Relaxed structures: amorphous As29Si12Ge10Se49

A learned potential made each cell by melting and quenching, and DFT then relaxed it at 0 K.

A cell of the glass, with its volume free (As28Ge10Se48Si12), relaxed in r2SCAN+rVV10:
98
Lattice="14.0156 0 0 0 14.0156 0 0 0 14.0156" pbc="T T T"
As 0.078 0.342 0.051
Se 9.585 11.685 0.107
As 11.535 8.322 0.423
Si 3.348 8.766 0.6
As 13.22 12.084 0.619
Se 1.475 4.085 0.704
Se 3.168 11.057 0.746
Se 9.252 1.381 0.912
As 3.563 2.911 0.862
Se 11.917 4.592 1.289
As 10.344 6.454 1.626
As 12.643 1.463 1.717
Se 13.595 8.37 1.685
Si 6.367 8.216 1.983
As 1.801 14.002 1.981
As 11.599 13.274 2.138
Se 8.439 9.045 2.252
Se 2.58 7.653 2.434
Se 6.351 6.009 2.599
As 0.717 11.772 2.609
Ge 1.247 3.526 3.028
Si 8.482 1.403 3.104
Se 6.207 1.631 3.089
As 0.395 1.291 3.489
As 3.655 3.727 3.454
Ge 4.162 6.18 3.546
Se 5.35 9.641 3.473
Se 9.503 3.38 3.719
Si 12.496 8.672 3.655
Se 11.299 10.585 3.784
Se 10.906 7.038 3.885
Se 13.634 4.937 3.992
As 12.837 12.499 4.11
As 5.452 13.603 4.143
As 3.073 0.183 4.513
As 7.582 9.644 4.501
Se 9.119 13.684 4.451
Se 0.063 8.528 5.31
Se 2.894 11.14 5.418
As 3.1 2.266 5.626
Ge 4.9 7.284 5.669
As 7.358 7.422 5.698
Se 11.755 1.215 5.834
Si 10.287 2.996 5.869
Ge 13.535 4.243 6.256
Ge 8.102 0.414 6.554
Ge 4.063 9.436 6.615
As 5.684 13.986 6.565
Se 5.174 2.324 6.734
Se 11.222 4.895 6.715
Si 13.048 9.576 7.072
Se 10.76 9.71 7.112
As 13.556 1.982 7.222
Se 1.253 5.56 7.155
Se 8.54 2.647 7.276
Se 6.052 10.511 7.377
Se 4.68 5.726 7.451
Si 1.931 11.433 7.492
Se 13.699 11.747 7.45
As 7.339 8.522 7.925
Se 9.241 12.921 8.017
Se 2.497 9.436 8.444
Se 2.666 13.458 8.378
Se 13.405 8.33 8.959
As 12.03 2.734 9.111
As 5.398 7.272 9.141
As 1.496 4.211 9.155
Si 11.207 8.882 9.212
Se 9.873 7.061 9.376
Se 6.028 0.336 9.854
As 13.228 4.748 9.933
Ge 8.069 13.159 10.063
Se 6.424 5.555 10.492
Se 2.522 5.796 10.644
Se 7.591 10.898 10.637
Ge 2.809 12.949 10.697
Se 12.855 1.44 11.034
As 4.37 4.259 10.986
Se 11.421 10.303 11.016
Se 4.265 11.166 11.204
Se 9.441 0.36 11.579
Ge 10.224 6.8 11.688
Se 0.865 11.99 11.728
As 13.737 3.458 12.004
Si 5.575 0.824 12.071
Se 3.281 0.891 12.08
Se 9.842 4.507 12.124
Ge 9.317 10.365 12.127
As 12.491 7.07 12.522
Si 2.52 10.673 12.584
Se 6.603 2.787 12.746
Se 8.618 8.177 12.826
Se 2.021 8.45 12.768
Si 11.959 4.756 13.056
As 4.966 4.423 13.431
Se 6.29 13.198 13.522
Si 8.529 13.649 13.556
Se 5.447 8.264 13.9

A cell of the glass, with its volume free (As30Ge10Se50Si12), relaxed in r2SCAN+rVV10:
102
Lattice="14.5261 0 0 0 14.5261 0 0 0 14.5261" pbc="T T T"
Se 14.449 12.689 0.115
As 2.732 9.598 0.159
Si 0.492 8.815 0.278
As 3.876 4.51 0.411
Si 8.746 6.11 0.431
As 10.26 14.302 0.414
Ge 5.93 12.261 1.036
As 10.744 2.998 1.121
As 0.055 3.563 1.107
Se 11.242 10.847 1.138
Se 6.121 0.097 1.326
As 2.597 11.762 1.389
As 13.429 1.437 1.538
Ge 2.402 6.18 1.507
Se 7.175 7.357 1.579
Se 7.922 11.149 1.642
Se 3.456 8.257 2.045
As 9.145 1.257 2.105
As 10.171 5.135 2.202
Se 14.053 9.286 2.288
Se 3.429 2.486 2.524
As 0.785 0.232 2.773
Se 4.564 11.413 2.761
Si 1.433 3.407 3.02
Ge 0.861 11.127 3.078
Se 10.616 0.221 3.744
Se 1.678 5.574 3.715
As 13.807 12.949 3.725
As 10.659 7.66 3.779
Ge 4.93 4.033 3.996
As 8.556 4.563 3.95
Se 0.212 1.978 4.38
Se 10.383 10.06 4.361
Se 6.452 2.032 4.538
Se 8.701 6.777 4.918
Se 3.651 14.354 4.941
As 7.306 10.197 5.152
Se 1.687 10.545 5.24
As 12.594 9.811 5.319
Se 12.449 7.408 5.404
Se 5.163 9.174 5.606
Ge 10.506 1.544 5.664
Se 10.183 3.856 5.675
Se 6.793 12.54 5.706
Si 4.722 1.64 5.902
Ge 0.398 12.463 5.902
Se 3.553 3.554 6.015
As 10.815 12.385 6.439
Ge 2.229 13.832 6.741
Se 12.537 1.15 6.869
Se 2.431 7.193 7.107
Se 8.285 9.289 7.214
Ge 8.534 12.734 7.246
Se 6.141 6.015 7.268
Si 6.235 8.307 7.418
Se 9.144 0.595 7.588
As 11.918 10.533 7.622
Se 14.461 4.39 7.87
Se 5.612 1.136 7.954
Se 13.797 12.02 8.02
Se 1.812 1.256 8.066
As 11.395 14.039 8.212
Si 4.248 6.634 8.402
Se 3.412 12.637 8.465
Se 11.105 6.25 8.591
Si 1.428 5.915 8.699
Si 3.707 0.326 8.933
Si 13.095 5.449 9.377
Se 5.089 8.557 9.379
Se 8.101 11.94 9.465
Se 3.307 5.081 9.752
Se 0.033 7.069 10.091
As 7.133 13.942 10.407
As 10.232 5.208 10.645
Se 9.106 0.691 11.011
Se 12.336 4.086 11.044
Se 4.086 0.835 11.101
Se 0.559 14.123 11.092
Se 8.699 8.368 11.257
As 10.849 7.331 11.789
Si 2.008 1.127 12.008
Se 1.386 3.329 11.962
Se 11.94 12.602 12.107
As 6.431 4.911 12.239
As 7.115 13.091 12.743
As 7.614 6.994 12.847
Se 13.804 9.34 12.941
Si 13.677 13.932 12.873
As 4.446 6.161 13.079
Se 5.145 11.845 13.328
Ge 8.866 1.035 13.367
As 9.642 3.33 13.442
As 6.408 0.8 13.585
Se 13.138 1.456 13.567
Ge 12.732 11.217 13.889
Se 10.83 6.83 14.144
Se 2.548 0.907 14.207
Si 1.953 3.138 14.21
As 5.787 8.005 14.166
As 7.521 4.114 14.379
Se 0.614 6.582 14.478
As 9.417 11.966 14.482

A cell of the glass, with its volume free (As28Ge10Se48Si12), relaxed in r2SCAN+rVV10:
98
Lattice="14.1392 0 0 0 14.1392 0 0 0 14.1392" pbc="T T T"
Si 5.161 11.021 -0.001
Se 6.716 1.595 0.16
Se 1.171 4.42 0.296
Si 5.845 3.664 0.572
Ge 8.689 2.782 0.769
Se 11.524 12.825 0.797
As 2.551 2.584 1.011
Si 3.189 8.202 1.085
Se 7.682 4.904 1.156
Se 3.21 10.473 1.173
Se 6.848 11.34 1.471
Se 5.125 7.157 1.652
Ge 13.611 13.535 1.706
Se 12.467 5.979 2.209
Se 4.297 3.68 2.252
Ge 0.709 5.585 2.317
Se 13.248 1.613 2.424
Se 1.479 7.846 2.552
As 3.783 13.59 2.65
Se 9.633 1.954 2.766
Ge 1.318 2.157 3.134
As 5.466 11.908 3.374
Se 0.08 11.96 3.373
Se 9.799 7.829 3.839
As 9.547 4.049 3.994
As 7.06 13.609 4.113
Se 1.302 4.297 4.208
Si 11.943 7.058 4.156
As 10.392 11.765 4.285
As 2.187 12.636 4.293
As 4.304 1.129 4.478
As 11.927 3.641 4.655
Se 12.97 9.028 4.73
Si 10.732 9.557 5.044
As 1.902 0.785 5.116
Se 6.112 4.043 5.222
As 8.214 11.911 5.483
Se 12.194 5.697 5.94
Se 5.59 13.891 6.021
As 8.801 2.955 6.1
Se 3.74 9.759 6.139
As 11.534 12.746 6.251
Se 11.218 2.281 6.481
As 0.925 7.493 6.645
Se 6.608 7.594 6.562
Se 3.116 6.19 6.674
As 9.297 13.708 6.831
Si 6.702 5.29 6.908
Se 10.045 9.252 7.199
As 1.621 9.808 7.238
Se 8.924 5.048 7.348
Si 4.528 7.975 7.303
As 2.854 2.578 7.629
As 0.419 2.97 7.705
As 11.124 11.146 8.198
Se 3.391 13.403 8.317
Ge 3.534 4.663 8.62
As 13.613 7.061 8.61
As 8.922 12.21 8.783
As 0.073 0.771 8.891
Se 5.842 4.763 9.006
Se 11.929 1.213 9.464
Ge 0.228 4.786 9.461
Se 4.431 8.186 9.545
Ge 2.323 9.312 9.547
Si 3.149 1.145 9.582
Se 8.624 1.868 9.73
As 4.552 11.854 9.76
As 10.877 4.785 10.121
Se 0.368 8.349 10.439
Ge 9.351 13.889 10.54
Se 2.319 5.154 10.562
Se 11.124 8.843 10.694
Se 5.032 1.468 10.844
Se 1.319 1.15 10.933
Se 7.684 7.048 10.922
Se 2.612 11.16 11.013
Se 12.491 12.05 11.232
Ge 10.036 6.809 11.299
As 9.04 3.591 11.419
Se 12.922 4.546 11.375
Si 5.375 13.425 11.446
As 11.605 0.126 11.62
Ge 8.199 10.666 11.57
As 5.841 9.839 12.216
Se 7.62 13.154 12.159
Se 4.925 4.486 12.802
Si 11.12 9.062 12.981
Se 2.926 7.566 13.053
As 7.013 7.845 13.107
Se 10.389 2.75 13.217
Se 4.333 13.105 13.43
Si 4.983 6.664 13.528
Si 12.996 11.855 13.452
Se 10.65 6.897 13.595
Se 9.526 10.5 13.691
Se 13.187 9.605 13.854
Se 0.76 13.045 13.899

A cell of the glass, with its volume free (As30Ge10Se50Si12), relaxed in r2SCAN+rVV10:
102
Lattice="14.4 0 0 0 14.4 0 0 0 14.4" pbc="T T T"
Se 1.739 6.201 0.207
Se 5.669 11.62 0.215
Se 5.451 5.757 0.312
Se 12.678 6.312 0.571
Se 2.661 0.212 1.464
Se 8.269 1.016 1.744
As 4.52 1.682 1.798
Se 2.61 9.627 1.843
Ge 4.859 10.317 2.034
As 9.857 5.518 2.292
Se 13.537 0.365 2.374
Se 6.34 8.51 2.441
As 10.759 3.276 2.483
Ge 6.226 14.249 2.497
Se 1.142 3.422 2.719
Se 11.458 11.826 2.751
Si 1.204 1.138 2.974
Ge 13.7 12.557 3.404
Si 8.999 2.158 3.577
Se 13.309 8.503 3.616
Se 7.919 12.063 3.643
Se 9.869 8.559 3.666
Se 4.195 11.751 3.843
Ge 7.822 9.698 3.888
As 11.66 4.992 3.963
Se 2.685 6.496 4.007
Si 11.635 9.998 4.064
As 8.23 5.703 4.197
Se 7.332 3.489 4.439
As 0.641 9.854 4.645
Ge 2.021 4.335 4.742
Se 10.072 0.515 4.835
Se 6.051 0.714 4.819
Se 1.721 0.505 5.109
Si 6.117 11.759 5.077
Se 3.929 3.172 5.57
Ge 1.722 7.856 5.693
As 13.919 1.419 5.771
As 9.973 5.023 5.796
As 13.214 13.479 5.876
Se 6.679 9.721 5.968
Se 11.707 10.645 6.271
As 10.859 7.174 6.642
As 5.736 13.514 6.6
As 0.478 4.374 6.663
As 14 10.188 6.907
Si 10.366 1.183 7.003
As 4.322 4.993 7.109
As 0.074 6.747 7.129
Se 3.278 9.024 7.105
As 0.612 12.388 7.09
As 8.066 13.259 7.464
Se 11.639 2.957 7.554
As 8.624 7.323 7.763
Se 11.734 13.883 7.863
Se 8.447 1.109 8.226
Ge 13.502 1.414 8.337
As 2.291 4.226 8.342
Se 5.624 3.577 8.591
As 11.817 5.987 8.609
Se 8.698 9.561 8.675
Se 5.338 11.287 9.031
As 1.398 6.393 9.189
As 3.125 8.214 9.35
Se 2.841 14.346 9.296
As 9.475 5.795 9.557
Se 5.378 7.229 9.688
As 7.433 12.32 9.719
As 12.147 8.135 9.813
Se 13.991 12.453 10.342
Si 4.385 12.957 10.271
Ge 5.29 4.969 10.473
Se 6.235 14.112 10.876
Ge 9.217 9.34 10.978
Se 10.815 11.163 11.011
Si 1.568 13.453 10.969
As 10.404 7.244 11.316
Se 11.572 0.895 11.386
As 13.971 7.401 11.351
Se 13.581 5.035 11.471
Se 7.159 4.198 11.734
Se 3.249 4.704 11.68
Se 3.076 12.012 11.893
Si 13.238 13.874 11.995
Se 7.164 9.714 12.111
Se 0.785 0.599 12.436
Se 3.731 8.425 12.8
Se 10.343 3.886 13.055
Si 10.888 11.443 13.259
Si 12.473 4.66 13.42
Si 3.659 6.194 13.374
Ge 12.864 8.179 13.467
As 11.253 1.732 13.695
Se 4.861 2.043 13.847
Se 12.655 12.76 13.916
As 6.578 3.746 14.032
Se 9.017 12.487 14.038
Se 0.175 9.713 14.153
Se 13.391 2.761 14.258
Se 10.917 9.395 14.291
As 7.771 10.435 14.346
Si 2.055 8.455 14.355

A cell of the glass, with its volume free (As28Ge10Se48Si12), relaxed in r2SCAN+rVV10:
98
Lattice="14.1102 0 0 0 14.1102 0 0 0 14.1102" pbc="T T T"
As 3.341 9.883 0.124
Si 9.482 10.398 0.142
Se 11.128 3.428 0.375
Se 11.204 11.811 0.353
Se 0.75 3.763 0.499
As 5.937 12.611 0.599
Se 13.239 0.363 0.966
As 13.036 9.021 0.993
Se 0.748 7.394 1.262
Si 13.083 2.568 1.366
Ge 1.218 9.741 1.428
As 2.751 13.429 1.475
Se 4.023 6.176 1.566
As 4.903 0.531 1.77
Se 4.601 9.768 2.137
Se 8.597 10.202 2.206
As 4.832 4.072 2.41
Se 10.473 6.197 2.447
Ge 10.539 11.664 2.807
Ge 3.44 11.659 3.036
Se 9.857 0.438 3.279
Se 6.921 7.292 3.327
Ge 12.556 0.168 3.366
Se 2.59 3.705 3.4
Se 12.452 9.381 3.403
Se 13.006 2.637 3.617
Se 1.33 10.742 3.64
Si 11.65 7.339 4.025
Si 8.88 6.368 4.056
Ge 6.034 5.28 4.226
As 1.145 7.228 4.608
Se 8.141 4.297 4.755
Se 13.258 5.921 4.848
Se 1.607 0.202 4.856
Se 4.877 12.268 4.871
Si 2.507 2.233 5.282
Ge 2.465 5.317 5.318
Si 9.7 0.146 5.515
Se 10.035 7.546 5.648
Se 9.569 11.993 5.894
Se 4.574 1.721 6.021
Si 3.565 13.753 5.98
Se 4.655 5.646 6.15
Se 11.597 1.154 6.403
Se 1.24 3.638 6.539
As 3.145 9.577 6.504
Se 7.892 1.04 6.635
Si 1.346 8.06 6.841
As 7.014 9.053 6.771
Se 13.368 8.758 7.331
As 9.022 2.902 7.819
As 6.222 11.203 7.803
As 8.58 11.967 8.119
As 13.792 11.032 8.159
Ge 2.206 11.056 8.213
Se 3.226 13.266 8.19
Se 7.328 4.569 8.365
As 8.85 9.519 8.446
As 11.61 13.991 8.44
Se 2.267 6.7 8.476
Si 3.764 8.47 8.526
As 6.015 7.758 8.691
Se 14.015 13.891 8.736
Se 3.897 2.963 9.381
As 12.332 4.07 9.506
As 1.568 2.512 9.661
As 6.766 9.842 9.846
Ge 11.469 1.758 9.968
Se 9.097 1.945 10.04
Se 10.408 7.059 10.029
Se 3.118 9.985 10.166
As 4.506 5.086 10.328
As 0.453 4.595 10.552
Ge 13.38 10.515 10.578
As 6.781 4.116 10.698
Se 10.982 10.709 10.757
Se 6.345 13.631 10.955
As 10.71 4.932 11.223
Ge 14.041 13.949 11.159
Si 11.177 8.58 11.56
Se 1.776 1.202 11.711
Se 13.491 8.378 11.652
As 8.624 13.125 11.675
Se 11.874 0.433 11.907
As 7.776 5.985 12.075
Se 0.455 11.87 12.134
As 13.654 3.434 12.515
Se 3.411 4.848 12.476
Se 5.923 7.596 12.529
Se 7.851 11.046 12.759
Si 6.339 0.211 13.14
As 12.182 5.253 13.238
Se 8.556 0.719 13.419
Se 10.048 8.238 13.522
As 3.699 12.277 13.603
Si 5.083 5.806 13.652
Se 4.791 1.744 13.758
Se 7.001 4.587 13.939

A cell of the glass, with its volume free (As30Ge10Se50Si12), relaxed in r2SCAN+rVV10:
102
Lattice="14.349 0 0 0 14.349 0 0 0 14.349" pbc="T T T"
As 9.837 0.917 0.256
Se 6.727 11.183 0.289
Si 13.761 0.28 0.553
As 10.954 12.362 0.707
Se 13.502 2.544 0.781
Se 1.617 13.974 0.752
As 11.618 9.039 0.912
Se 8.493 7.634 1.172
Se 3.163 3.054 1.706
As 9.981 4.263 1.672
As 7.944 1.38 1.848
As 11.325 2.159 1.785
Ge 7.998 9.867 1.888
Se 0.396 7.133 2.047
Se 0.548 10.807 2.088
Se 12.629 13.52 2.201
Si 13.502 9.013 2.394
As 10.387 10.639 2.437
Se 4.649 13.847 2.539
Se 8.362 13.708 3.061
Se 11.141 5.756 3.153
As 2.346 7.71 3.347
As 3.385 1.356 3.44
Se 6.132 9.86 3.444
As 8.666 3.196 3.469
As 2.011 10.171 3.803
As 5.441 2.613 3.938
As 6.277 13.419 4.289
Se 12.639 9.302 4.494
Se 13.886 4.198 4.661
Se 10.474 2.387 4.888
Si 11.577 4.418 4.966
Se 4.223 4.207 5.316
Se 7.337 6.813 5.322
As 1.2 7.316 5.534
Ge 7.078 9.172 5.527
Se 9.112 10.418 5.517
Se 6.183 1.081 5.653
As 0.363 9.619 5.659
Se 1.146 1.064 6.196
Si 0.224 3.154 6.55
As 3.768 10.085 6.473
Se 9.271 13.914 6.858
Se 10.937 5.237 6.957
As 3.077 7.771 7.037
Ge 10.761 7.768 7.02
As 3.679 2.854 7.173
Se 12.906 13.125 7.212
Si 8.683 11.759 7.288
Se 7.851 3.959 7.424
Si 7.543 6.254 7.531
Se 1.851 4.361 7.728
As 5.893 9.585 7.664
Se 12.764 2.576 7.828
Si 14.011 0.651 7.925
Se 6.509 11.895 7.893
Se 2.92 11.555 8.176
Si 10.92 13.312 8.314
As 5.761 3.882 8.625
As 14.039 6.678 8.626
Se 8.921 7.563 8.702
Se 5.638 6.244 8.853
As 12.469 8.524 8.87
As 0.803 10.584 8.906
Se 10.23 11.222 8.897
Ge 1.618 8.204 9
Se 7.063 0.975 9.786
Se 0.606 0.294 9.927
Se 11.044 0.535 9.969
Se 11.307 4.796 10.3
As 13.692 4.882 10.356
As 3.134 2.476 10.755
As 6.848 3.144 10.755
Se 3.089 7.896 10.832
Ge 8.941 0.423 11.156
Se 1.155 11.223 11.22
Se 3.576 0.17 11.299
Ge 12.029 8.405 11.279
Ge 13.387 1.654 11.403
Se 5.033 10.954 11.456
Se 8.066 12.701 11.692
Se 8.486 9.225 11.808
Si 2.964 9.985 11.775
Se 11.691 10.769 11.858
Ge 10.835 6.302 12.085
As 4.923 3.229 12.337
Se 14.153 8.145 12.418
As 1.384 2.677 12.508
Se 8.551 5.73 12.475
Si 13.973 5.874 12.522
Se 9.21 2.258 12.672
Se 12.922 14.02 12.895
Ge 9.339 11.111 13.104
As 4.896 0.899 13.2
Se 1.6 4.97 13.286
Si 7.831 7.708 13.34
Se 5.56 7.616 13.441
Si 5.23 9.871 13.465
Se 12.189 5.45 13.874
Se 3.025 9.887 14.078
As 12.761 10.915 14.065
Ge 2.755 1.544 14.271
